Relaxed point defects in TeSe2SMg4 (Pmm2)

Each is one defect in a periodic cell, named by the atoms that it adds and removes. Nearby atoms may have rearranged, and its site needn't be the most stable one. Unless it was free, the lattice is the bulk crystal's, which may come from another functional.

Mg in place of one Te atom (Mg49S12Se24Te11, charge +2), loosely relaxed in r2SCAN+rVV10:
96
Lattice="-8.4634 0 5.8718 8.4634 0 5.8718 0 25.7873 0" pbc="T T T"
Mg 2.08 8.983 1.482
Mg 2.08 16.803 1.48
Te 2.051 2.256 2.648
Te -2.168 2.311 2.666
Te -2.172 23.474 2.671
Te 2.046 23.528 2.652
Se -2.154 6.846 2.936
Se 2.071 6.791 2.908
S -2.136 10.966 2.94
S 2.095 10.956 2.936
S -2.135 14.821 2.94
S 2.096 14.83 2.936
Se -2.155 18.94 2.935
Se 2.067 18.994 2.906
Mg 3.906 25.779 2.865
Mg -4.253 10.987 4.298
Mg -0.019 10.98 4.298
Mg 4.218 10.99 4.287
Mg -4.252 14.8 4.298
Mg -0.018 14.807 4.297
Mg 4.219 14.797 4.286
Mg -0.078 2.503 4.42
Mg -0.037 6.811 4.391
Mg -4.261 6.85 4.392
Mg 4.173 6.866 4.374
Mg -4.262 18.937 4.392
Mg 4.167 18.92 4.373
Mg -0.04 18.975 4.391
Mg -0.083 23.281 4.421
Mg -4.209 2.498 4.507
Mg -4.215 23.286 4.508
Mg 4.029 2.635 4.618
Mg 4.024 23.144 4.62
Te 0.156 -0.002 5.618
Te 4.255 25.784 5.727
Se -0.042 4.618 5.825
Se -4.207 4.668 5.821
Se -4.211 21.117 5.822
Se -0.047 21.167 5.827
Te -4.267 -0.002 5.853
Se 8.397 4.707 5.86
Se 4.105 4.755 5.906
Se -4.264 8.919 5.878
Se -0.024 8.898 5.865
Se 4.204 8.928 5.864
Se 8.429 8.928 5.87
S -4.249 12.893 5.868
S -0.013 12.894 5.863
S 4.223 12.894 5.859
Se -4.263 16.867 5.878
Se -0.024 16.89 5.865
Se 4.203 16.858 5.864
Se 8.429 16.863 5.869
Se 4.098 21.028 5.91
Se 8.391 21.087 5.857
Mg -7.028 25.784 6.689
Mg 6.761 25.782 7.026
Mg -6.351 4.804 7.205
Mg -6.365 12.893 7.241
Mg -2.128 12.894 7.235
Mg 2.107 12.894 7.233
Mg 6.336 12.894 7.238
Mg -6.358 20.981 7.203
Mg -1.839 -0.001 7.323
Mg -2.132 4.745 7.306
Mg 6.281 4.827 7.291
Mg -2.14 8.973 7.348
Mg 2.089 8.988 7.349
Mg -2.14 16.815 7.348
Mg 2.089 16.801 7.35
Mg 6.318 16.785 7.35
Mg -2.137 21.043 7.308
Mg 6.277 20.961 7.292
Mg 1.996 4.766 7.377
Mg 6.318 9.001 7.351
Mg 1.989 21.024 7.381
Mg 2.131 -0.002 7.527
Te -2.224 2.29 8.844
Se -2.162 6.793 8.8
Se 2.069 6.837 8.825
S -2.131 10.953 8.798
S 2.1 10.962 8.802
S -2.13 14.835 8.797
S 2.1 14.826 8.802
Se -2.165 18.994 8.801
Se 2.066 18.951 8.826
Te -2.227 23.497 8.847
Te 1.963 2.354 8.903
Te 1.957 23.437 8.906
Mg -0.015 10.99 10.16
Mg -0.015 14.801 10.161
Mg -0.052 6.858 10.262
Mg -0.056 18.935 10.262
Mg -0.142 2.409 10.674
Mg -0.146 23.399 10.689
S -0.013 12.895 11.733

Mg in place of one Te atom (Mg49S12Se24Te11, charge +4), loosely relaxed in r2SCAN+rVV10:
96
Lattice="-8.4634 0 5.8718 8.4634 0 5.8718 0 25.7873 0" pbc="T T T"
S -0.003 12.894 0.121
Se -0.001 9.05 0.192
Se -0.001 16.741 0.19
Mg -2.018 4.864 1.443
Mg 2.032 4.874 1.424
Mg -2.021 20.922 1.444
Mg 2.031 20.914 1.427
Mg -2.111 12.894 1.508
Mg 2.106 12.894 1.507
Mg -2.135 9.035 1.639
Mg 2.136 9.035 1.637
Mg -2.135 16.752 1.639
Mg 2.135 16.751 1.637
Mg -2.315 -0.001 2.08
Mg 2.406 -0.002 2.227
Te -2.109 2.503 3.012
Te 2.1 2.537 3.024
Se -2.101 6.824 3.037
Se 2.109 6.825 3.033
Se -2.101 18.962 3.038
Se 2.106 18.962 3.034
Te -2.109 23.283 3.015
Te 2.097 23.251 3.026
S -2.126 10.978 3.098
S 2.124 10.978 3.096
S -2.126 14.809 3.098
S 2.124 14.809 3.096
Mg -4.273 6.886 4.408
Mg 4.275 6.894 4.413
Mg -4.237 10.998 4.445
Mg -0.001 11.022 4.431
Mg 4.233 10.999 4.446
Mg -4.237 14.788 4.445
Mg -0.001 14.765 4.432
Mg 4.233 14.788 4.446
Mg -4.273 18.898 4.409
Mg 4.272 18.891 4.415
Mg -4.401 2.528 4.539
Mg 4.404 2.57 4.525
Mg 0.005 6.915 4.507
Mg 0.004 18.872 4.51
Mg 4.402 23.215 4.524
Mg -4.402 23.259 4.543
Mg -0.009 2.63 4.76
Mg -0.009 23.155 4.761
Te 4.77 -0.001 5.614
Te -4.814 0.001 5.688
Se -4.398 4.701 5.794
Se 4.411 4.718 5.811
Se -4.399 21.083 5.795
Se 4.408 21.067 5.812
Te 0.004 25.784 5.761
Se -4.243 8.877 5.986
Se 0 8.946 5.99
Se 4.24 8.883 5.992
S -4.248 12.892 6.015
S -0.002 12.893 6.032
S 4.243 12.893 6.016
Se -0.001 16.84 5.992
Se -4.243 16.907 5.987
Se 4.24 16.903 5.993
Se 0.001 4.776 6.11
Se 0 21.012 6.113
Mg -2.484 0.006 6.976
Mg 2.494 0.002 6.996
Mg -2.349 4.815 7.161
Mg 2.352 4.806 7.162
Mg -2.35 20.966 7.162
Mg 2.349 20.978 7.166
Mg -2.105 8.982 7.443
Mg 2.101 8.981 7.447
Mg -2.131 12.893 7.377
Mg 2.127 12.893 7.377
Mg -2.106 16.803 7.445
Mg 2.101 16.804 7.449
Te -2.01 2.267 8.597
Te 2.014 2.262 8.602
Te -2.008 23.522 8.59
Te 2.01 23.528 8.603
Mg 0.002 0.001 8.732
Se -2.014 6.685 8.867
Se 2.011 6.679 8.867
S -2.129 10.926 8.932
S 2.124 10.926 8.934
S -2.129 14.859 8.933
S 2.123 14.858 8.935
Se -2.019 19.098 8.868
Se 2.013 19.104 8.868
Mg 0.003 4.309 9.114
Mg 0 21.497 9.123
Mg -0.003 11.031 10.266
Mg -0.003 14.757 10.267
Mg -0.002 7.035 10.528
Mg -0.003 18.755 10.523
Se 0.001 4.699 11.647
Se -0.001 21.09 11.65

Mg in place of one Te atom (Mg49S12Se24Te11, charge -2), relaxed in r2SCAN+rVV10:
96
Lattice="-8.4634 0 5.8718 8.4634 0 5.8718 0 25.7873 0" pbc="T T T"
Mg -1.364 25.743 1.212
Mg -2.062 4.798 1.504
Mg -2.075 20.983 1.519
Mg 2.071 21.012 1.451
Te -2.062 2.444 2.882
Se -2.113 6.941 2.945
Se 2.127 6.905 2.906
S -2.134 10.988 2.864
S 2.094 10.986 2.863
S -2.138 14.796 2.87
S 2.088 14.795 2.87
Se 2.111 18.872 2.926
Te -2.086 23.323 2.916
Te 2.191 2.547 3.033
Se -2.124 18.843 2.963
Mg 0.827 25.771 3.042
Te 2.176 23.218 3.054
Mg -4.249 10.97 4.223
Mg -0.019 10.983 4.224
Mg 4.209 10.973 4.223
Mg -4.253 14.815 4.23
Mg -0.025 14.805 4.232
Mg 4.203 14.817 4.23
Mg -4.243 6.79 4.376
Mg 4.238 6.801 4.373
Mg 0.017 6.865 4.365
Mg 0.004 18.921 4.388
Mg -4.256 18.99 4.392
Mg 4.218 18.995 4.398
Mg -4.242 2.439 4.515
Mg -4.258 23.344 4.555
Mg 4.338 2.489 4.665
Mg -0.006 2.661 4.669
Mg -0.026 23.12 4.694
Mg 4.34 23.295 4.669
Te 0.026 0.002 5.828
Se -4.259 4.714 5.837
Se -4.252 8.955 5.811
Se -0.002 8.992 5.832
Se 4.227 8.961 5.811
S -4.258 12.891 5.787
S -0.025 12.892 5.795
S 4.207 12.893 5.786
Se -4.261 16.826 5.824
Se -0.014 16.791 5.848
Se 4.216 16.827 5.825
Te -4.464 0.007 5.884
Se 4.305 4.78 5.9
Se -0.005 4.876 5.926
Se 8.459 4.872 5.869
Se 8.442 20.929 5.883
Se 4.282 21.016 5.93
Se -4.278 21.061 5.859
Te 4.513 25.785 5.907
Se -0.012 20.907 5.954
Mg -7.27 0.054 6.085
Mg -6.376 12.893 7.158
Mg -2.145 12.895 7.161
Mg 2.095 12.895 7.161
Mg 6.324 12.895 7.159
Mg -2.163 4.745 7.299
Mg 2.164 4.726 7.293
Mg -6.372 4.758 7.305
Mg -6.366 8.976 7.294
Mg -2.136 8.972 7.29
Mg 2.12 8.968 7.303
Mg 6.344 8.979 7.291
Mg -6.376 16.808 7.306
Mg -2.148 16.818 7.307
Mg 2.109 16.825 7.317
Mg 6.334 16.808 7.303
Mg -2.177 21.038 7.313
Mg 2.146 21.08 7.338
Mg -2.259 0.001 7.514
Mg 2.279 25.781 7.503
S -2.141 10.983 8.731
S 2.102 10.984 8.735
S -2.147 14.802 8.74
S 2.097 14.803 8.741
Te 2.026 2.442 8.764
Te -2.027 2.451 8.779
Se -2.138 6.889 8.755
Se 2.128 6.879 8.76
Se -2.156 18.898 8.78
Se 2.114 18.91 8.78
Te -2.034 23.34 8.777
Te 1.993 23.365 8.821
Mg -0.021 10.985 10.085
Mg -0.025 14.806 10.093
Mg -0.005 6.846 10.2
Mg -0.02 18.949 10.22
Mg -0.047 2.387 10.818
Mg -0.101 23.439 10.875
Se -0.01 8.984 11.672
S -0.026 12.893 11.657
Se -0.021 16.805 11.684

Mg in place of one Te atom (Mg49S12Se24Te11, charge +1, atomic moments summing to 0.2 μB), relaxed in r2SCAN+rVV10:
96
Lattice="-8.4634 0 5.8718 8.4634 0 5.8718 0 25.7873 0" pbc="T T T"
Mg 2.079 8.967 1.477
Mg 2.078 16.819 1.477
Te -2.175 2.284 2.689
Te 2.064 2.272 2.701
Te -2.182 23.496 2.693
Te 2.056 23.516 2.696
Se -2.152 6.849 2.939
Se 2.077 6.8 2.91
S -2.141 10.966 2.93
S 2.092 10.958 2.925
S -2.141 14.821 2.93
S 2.092 14.829 2.925
Se -2.154 18.937 2.939
Se 2.074 18.987 2.91
Mg 3.856 25.784 2.865
Mg -4.257 10.979 4.291
Mg -0.022 10.974 4.29
Mg 4.214 10.983 4.279
Mg -4.257 14.808 4.291
Mg -0.023 14.814 4.29
Mg 4.214 14.804 4.279
Mg -0.084 2.498 4.429
Mg -4.265 6.825 4.392
Mg -0.034 6.799 4.392
Mg 4.182 6.845 4.379
Mg 4.178 18.942 4.379
Mg -4.267 18.961 4.392
Mg -0.036 18.987 4.392
Mg -0.088 23.288 4.429
Mg -4.235 2.491 4.491
Mg -4.241 23.295 4.496
Mg 4.068 2.642 4.623
Mg 4.061 23.141 4.619
Te 0.149 -0.001 5.636
Te 4.278 25.785 5.724
Se -0.045 4.635 5.828
Se -4.214 4.672 5.827
S 4.218 12.894 5.848
Se -4.219 21.113 5.828
Se -0.048 21.152 5.83
Te -4.307 0.001 5.863
Se 4.13 4.772 5.925
Se 8.405 4.752 5.859
Se -4.267 8.921 5.867
Se -0.024 8.907 5.858
Se 4.204 8.934 5.857
Se 8.428 8.941 5.862
S -4.254 12.893 5.856
S -0.017 12.894 5.851
Se 8.427 16.847 5.862
Se -4.268 16.865 5.867
Se -0.026 16.88 5.859
Se 4.202 16.853 5.857
Se 4.124 21.015 5.926
Se 8.399 21.037 5.858
Mg -7.115 0.008 6.557
Mg 6.865 25.78 6.894
Mg -6.36 4.773 7.22
Mg -6.371 12.894 7.231
Mg -2.134 12.894 7.225
Mg 2.102 12.894 7.224
Mg 6.33 12.894 7.231
Mg -6.366 21.013 7.219
Mg -1.87 0.001 7.336
Mg -2.136 4.704 7.32
Mg 6.31 4.785 7.316
Mg -2.144 8.959 7.342
Mg 2.09 8.974 7.346
Mg 6.317 8.983 7.348
Mg -2.146 16.828 7.342
Mg 2.089 16.814 7.346
Mg 6.316 16.804 7.349
Mg 6.305 21 7.317
Mg -2.14 21.082 7.318
Mg 2.006 4.735 7.376
Mg 2.001 21.055 7.38
Mg 2.147 -0.001 7.528
Se -2.163 6.8 8.787
Se 2.069 6.841 8.813
S -2.135 10.956 8.786
S 2.096 10.964 8.792
S -2.135 14.832 8.786
S 2.096 14.823 8.792
Se 2.066 18.946 8.814
Se -2.166 18.987 8.788
Te -2.18 2.301 8.859
Te 1.936 2.368 8.888
Te 1.928 23.422 8.895
Te -2.188 23.486 8.855
Mg -0.02 10.985 10.153
Mg -0.021 14.803 10.153
Mg -0.053 6.849 10.259
Mg -0.056 18.939 10.259
Mg -0.116 2.339 10.824
Mg -0.129 23.452 10.828
S -0.02 12.894 11.723

Mg in place of one Te atom (Mg49S12Se24Te11, charge +3, atomic moments summing to 0.2 μB), loosely relaxed in r2SCAN+rVV10:
96
Lattice="-8.4634 0 5.8718 8.4634 0 5.8718 0 25.7873 0" pbc="T T T"
Se 0 20.922 0.001
S -0.001 12.893 0.095
Se -0.001 9.09 0.181
Se -0.001 16.697 0.181
Mg -2.105 12.894 1.49
Mg 2.104 12.894 1.49
Mg -1.871 0 1.56
Mg 1.892 0 1.597
Mg -2.136 9.018 1.629
Mg 2.134 9.018 1.628
Mg -2.135 16.769 1.629
Mg 2.135 16.768 1.629
Te -2.077 2.43 2.83
Te 2.077 2.441 2.84
Te 2.079 23.346 2.84
Te -2.078 23.358 2.831
Se -2.117 6.824 3.021
Se 2.117 6.824 3.02
Se -2.117 18.962 3.021
Se 2.117 18.962 3.021
S -2.127 10.978 3.079
S 2.125 10.978 3.079
S -2.127 14.809 3.08
S 2.126 14.809 3.079
Mg -4.262 6.843 4.423
Mg 4.261 6.845 4.424
Mg -4.244 10.985 4.421
Mg -0.001 10.997 4.419
Mg 4.241 10.985 4.422
Mg -4.243 14.801 4.422
Mg 0 14.79 4.419
Mg 4.242 14.801 4.422
Mg -4.261 18.944 4.424
Mg 4.262 18.941 4.425
Mg -4.237 2.47 4.51
Mg 4.242 2.477 4.509
Mg 0 6.826 4.496
Mg 0 18.961 4.496
Mg -4.236 23.317 4.51
Mg 4.242 23.31 4.51
Mg -0.004 2.547 4.61
Mg -0.003 23.24 4.61
Te -4.472 -0.001 5.729
Te 0.002 0 5.732
Te 4.471 -0.001 5.712
Se -4.31 4.659 5.799
Se 4.313 4.662 5.802
Se -4.308 21.129 5.8
Se 4.313 21.125 5.803
Se -0.001 4.672 6.047
Se -4.25 8.878 5.967
Se -0.001 8.904 5.96
Se 4.247 8.879 5.968
S -4.255 12.893 5.985
S -0.001 12.893 6
S 4.253 12.893 5.986
Se -4.25 16.908 5.967
Se 0 16.883 5.961
Se 4.248 16.907 5.969
Se -0.001 21.115 6.046
Mg -2.262 0.001 7.234
Mg 2.269 0 7.228
Mg -2.283 4.713 7.225
Mg 2.283 4.712 7.221
Mg -2.282 21.074 7.226
Mg 2.283 21.074 7.221
Mg -6.369 4.841 7.3
Mg 6.371 4.838 7.305
Mg -2.134 12.893 7.345
Mg 2.132 12.893 7.345
Mg -6.368 20.945 7.301
Mg 6.371 20.949 7.306
Mg -2.108 8.947 7.424
Mg 2.106 8.946 7.426
Mg -2.108 16.84 7.425
Mg 2.106 16.841 7.426
Te -1.969 2.266 8.838
Te 1.973 2.262 8.837
Te -1.97 23.523 8.839
Te 1.976 23.526 8.837
Se -2.024 6.681 8.864
Se 2.02 6.677 8.865
S -2.124 10.923 8.894
S 2.122 10.923 8.894
S -2.124 14.863 8.895
S 2.122 14.863 8.895
Se -2.024 19.105 8.865
Se 2.021 19.109 8.865
Mg 0.004 4.212 9.327
Mg 0.005 21.579 9.332
Mg 0.007 0 9.782
Mg -0.001 11.034 10.236
Mg -0.001 14.753 10.237
Mg -0.002 7.091 10.486
Mg -0.002 18.696 10.485
Se 0 4.864 11.742

Mg in place of one Te atom (Mg49S12Se24Te11, charge -1, atomic moments summing to 0.3 μB), relaxed in r2SCAN+rVV10:
96
Lattice="-8.4634 0 5.8718 8.4634 0 5.8718 0 25.7873 0" pbc="T T T"
Se -0.024 20.933 0.03
Mg -2.088 4.747 1.492
Mg 2.099 16.82 1.456
Mg -2.091 21.038 1.523
Te -2.029 2.316 2.814
Te 2.134 2.421 2.933
Se -2.125 6.881 2.942
Se 2.138 6.852 2.909
S -2.13 10.973 2.879
S 2.107 10.97 2.878
S -2.134 14.811 2.886
S 2.101 14.809 2.887
Se 2.126 18.915 2.938
Te -2.042 23.459 2.858
Se -2.127 18.902 2.965
Te 2.141 23.299 2.989
Mg 0.69 25.73 3.003
Mg -4.247 10.971 4.237
Mg -0.011 10.981 4.235
Mg 4.223 10.974 4.238
Mg -4.251 14.814 4.245
Mg -0.017 14.805 4.244
Mg 4.217 14.818 4.248
Mg -4.248 6.79 4.386
Mg 0.015 6.845 4.357
Mg 4.238 6.795 4.395
Mg 0.007 18.935 4.389
Mg -4.251 18.99 4.408
Mg 4.219 19.001 4.433
Mg -4.186 2.408 4.496
Mg -4.191 23.365 4.544
Mg 4.274 2.473 4.603
Mg -0.011 2.655 4.635
Mg 4.297 23.299 4.63
Mg -0.024 23.095 4.674
Se -4.241 4.673 5.819
Se -4.249 8.94 5.819
Se 4.23 8.947 5.824
Se -0.002 8.965 5.826
S -4.249 12.891 5.803
S -0.016 12.891 5.806
S 4.218 12.894 5.804
Se -4.255 16.84 5.837
Se -0.013 16.814 5.85
Se 4.22 16.84 5.845
Te 0.018 25.775 5.802
Te 4.426 25.784 5.849
Te -4.42 0.002 5.894
Mg -7.207 0.112 5.929
Se 4.265 4.724 5.89
Se -0.004 4.831 5.915
Se 8.448 4.889 5.881
Se -4.247 21.097 5.852
Se 4.249 21.066 5.943
Se -0.008 20.935 5.967
Mg 7.07 25.775 6.758
Mg -6.362 12.892 7.181
Mg -2.133 12.897 7.176
Mg 2.101 12.897 7.176
Mg 6.331 12.894 7.182
Mg -6.363 4.735 7.282
Mg 2.143 4.727 7.322
Mg -2.159 4.761 7.3
Mg -6.356 8.959 7.314
Mg -2.131 8.976 7.295
Mg 2.117 8.969 7.306
Mg 6.341 8.962 7.313
Mg -2.142 16.819 7.32
Mg 2.107 16.826 7.327
Mg 6.334 16.826 7.329
Mg -6.373 21.019 7.306
Mg -2.169 21.028 7.34
Mg 2.129 21.085 7.387
Mg 2.251 -0.002 7.512
Mg -2.239 25.784 7.551
S -2.128 10.977 8.743
S 2.104 10.977 8.745
Te 2.029 2.424 8.807
Te -2.039 2.455 8.783
Se -2.142 6.881 8.765
Se 2.121 6.869 8.77
S -2.135 14.811 8.754
S 2.099 14.812 8.755
Se -2.16 18.908 8.803
Se 2.111 18.921 8.802
Te -2.022 23.34 8.811
Te 2.009 23.395 8.881
Mg -0.013 10.992 10.107
Mg -0.018 14.805 10.115
Mg -0.012 6.875 10.208
Mg -0.023 18.933 10.237
Mg -0.08 2.467 10.813
Mg -0.088 23.394 10.903
Se -0.008 8.982 11.698
S -0.016 12.896 11.681
Se -0.016 16.815 11.712

Te in place of one Mg atom (Mg95S24Se48Te25, charge +2), relaxed in r2SCAN+rVV10:
192
Lattice="-8.4634 0 11.7436 8.4634 0 11.7436 0 25.7873 0" pbc="T T T"
Te 0.014 0 0.041
Se 2.115 6.968 2.959
Se 2.114 18.819 2.958
Mg -0.004 11.001 4.26
Mg -0.004 14.786 4.26
Mg -0.018 6.87 4.393
Mg -0.02 18.918 4.392
Mg -0.022 2.569 4.61
Mg -0.022 23.219 4.61
Te 0.049 0 5.68
Se 0.001 8.966 5.848
S -0.003 12.894 5.838
Se 0 16.821 5.847
Se -0.005 4.758 5.884
Se 4.233 4.759 5.884
Se -0.007 21.029 5.884
Se 4.232 21.028 5.884
Mg -2.119 12.894 7.197
Mg 2.115 12.894 7.2
Mg -2.131 4.8 7.319
Mg 2.114 4.829 7.315
Mg -2.114 9.019 7.312
Mg 2.115 9.018 7.322
Mg -2.115 16.768 7.312
Mg 2.114 16.769 7.321
Mg -2.132 20.988 7.319
Mg 2.113 20.958 7.314
Mg -2.077 0 7.433
Mg 2.115 0 7.489
Te 2.115 2.449 8.744
Te 2.113 23.338 8.743
Te -2.122 2.405 8.79
Se -2.101 6.889 8.769
Se 2.115 6.896 8.785
S -2.118 10.983 8.778
S 2.115 10.985 8.781
S -2.118 14.804 8.777
S 2.115 14.802 8.78
Se -2.103 18.898 8.768
Se 2.114 18.891 8.785
Te -2.123 23.382 8.791
Mg -4.232 11.002 10.125
Mg -0.001 10.994 10.128
Mg 4.232 10.994 10.128
Mg -4.232 14.785 10.125
Mg -0.001 14.793 10.128
Mg 4.231 14.793 10.128
Mg -4.214 6.926 10.195
Mg 0.004 6.876 10.234
Mg 4.226 6.876 10.234
Mg -4.215 18.861 10.195
Mg 0.003 18.912 10.234
Mg 4.224 18.912 10.234
Mg 0.018 2.523 10.489
Mg 4.211 2.524 10.489
Mg -4.249 2.634 10.468
Mg -4.25 23.153 10.469
Mg 0.018 23.264 10.489
Mg 4.21 23.264 10.488
Te -0.069 0 11.677
Te 4.294 0 11.676
Se -4.204 4.835 11.697
Se 0.006 4.763 11.703
Se 4.223 4.763 11.703
Se -4.233 8.969 11.721
Se -0.001 8.957 11.718
Se 4.231 8.957 11.718
S -4.233 12.893 11.703
S -0.002 12.894 11.701
S 4.232 12.893 11.701
Se -4.234 16.817 11.72
Se -0.002 16.83 11.718
Se 4.23 16.83 11.718
Se -4.205 20.952 11.697
Se 0.005 21.024 11.703
Se 4.222 21.024 11.703
Se 8.432 20.952 11.698
Te -4.249 0 11.783
Mg -6.348 5.105 13.018
Mg -6.349 20.683 13.018
Mg -2.089 4.878 13.146
Mg 6.319 4.878 13.147
Mg -6.348 12.894 13.065
Mg -2.115 12.893 13.066
Mg 2.115 12.894 13.064
Mg 6.346 12.894 13.066
Mg -2.09 20.909 13.146
Mg 6.317 20.909 13.147
Mg 2.115 4.844 13.153
Mg -2.112 9.018 13.196
Mg 2.115 9.008 13.196
Mg 6.343 9.018 13.196
Mg -6.348 9.06 13.195
Mg -6.349 16.727 13.195
Mg -2.114 16.769 13.196
Mg 2.114 16.779 13.196
Mg 6.342 16.769 13.196
Mg 2.114 20.943 13.152
Mg 2.114 0 13.369
Mg -2.016 0 13.573
Mg 6.242 0 13.571
Te -6.349 -0.001 13.659
Te -2.135 2.519 14.614
Te 2.112 2.471 14.592
Te 6.361 2.517 14.615
Te -6.349 2.832 14.6
S -2.117 10.988 14.649
S 2.115 10.985 14.645
S 6.347 10.988 14.649
S -2.117 14.799 14.649
S 2.115 14.802 14.645
S 6.347 14.799 14.649
Te -6.35 22.956 14.6
Te -2.136 23.268 14.614
Te 2.112 23.316 14.592
Te 6.361 23.27 14.615
Se -2.112 6.899 14.674
Se 2.115 6.886 14.669
Se 6.342 6.9 14.674
S -6.348 11.006 14.66
S -6.349 14.781 14.66
Se -2.113 18.888 14.674
Se 2.113 18.901 14.669
Se 6.34 18.888 14.674
Mg -4.229 11.001 16.003
Mg 0.001 10.995 15.996
Mg 4.23 10.995 15.996
Mg -4.23 14.786 16.003
Mg 0.001 14.792 15.996
Mg 4.229 14.792 15.996
Mg -4.215 6.87 16.136
Mg 0.005 6.857 16.129
Mg 4.225 6.857 16.129
Mg -4.216 18.917 16.136
Mg 0.004 18.93 16.129
Mg 4.223 18.93 16.129
Mg 0.009 2.533 16.328
Mg 4.217 2.533 16.328
Mg 0.009 23.254 16.327
Mg 4.217 23.254 16.327
Mg -4.214 2.568 16.355
Mg -4.214 23.219 16.355
Te -4.281 0 17.426
Te -0.013 0 17.501
Te 4.243 -0.001 17.502
Se -0.002 4.741 17.611
Se 4.231 4.74 17.611
Se -4.234 8.966 17.591
Se -0.002 8.959 17.587
Se 4.232 8.959 17.587
S -4.23 12.894 17.582
S 0 12.893 17.572
S 4.231 12.894 17.572
Se -4.235 16.821 17.591
Se -0.003 16.828 17.587
Se 4.231 16.828 17.586
Se -0.003 21.046 17.611
Se 4.23 21.047 17.611
Mg -2.114 12.893 18.941
Mg 2.115 12.894 18.935
Mg 2.114 4.827 19.037
Mg 2.113 20.96 19.037
Mg -2.104 4.801 19.062
Mg -2.119 9.019 19.056
Mg 2.115 9.02 19.053
Mg -2.12 16.768 19.056
Mg 2.114 16.767 19.053
Mg -2.105 20.986 19.062
Mg -2.155 0 19.179
Mg 2.115 0 19.211
Te -2.112 2.408 20.534
Te 2.115 2.438 20.521
Se -2.132 6.889 20.513
Se 2.115 6.894 20.523
S -2.115 10.983 20.521
S 2.115 10.984 20.519
S -2.115 14.804 20.521
S 2.115 14.802 20.519
Se -2.134 18.898 20.513
Se 2.114 18.893 20.523
Te 2.114 23.349 20.521
Te -2.113 23.379 20.534
Mg -0.019 6.926 21.939
Mg -0.001 11.002 21.868
Mg -0.001 14.785 21.868
Mg -0.02 18.861 21.939
Mg 0.015 2.635 22.212
Mg 0.014 23.153 22.212
Se -0.03 4.835 23.442
S 0 12.894 23.446
Se 0.001 8.97 23.464
Se 0 16.818 23.464
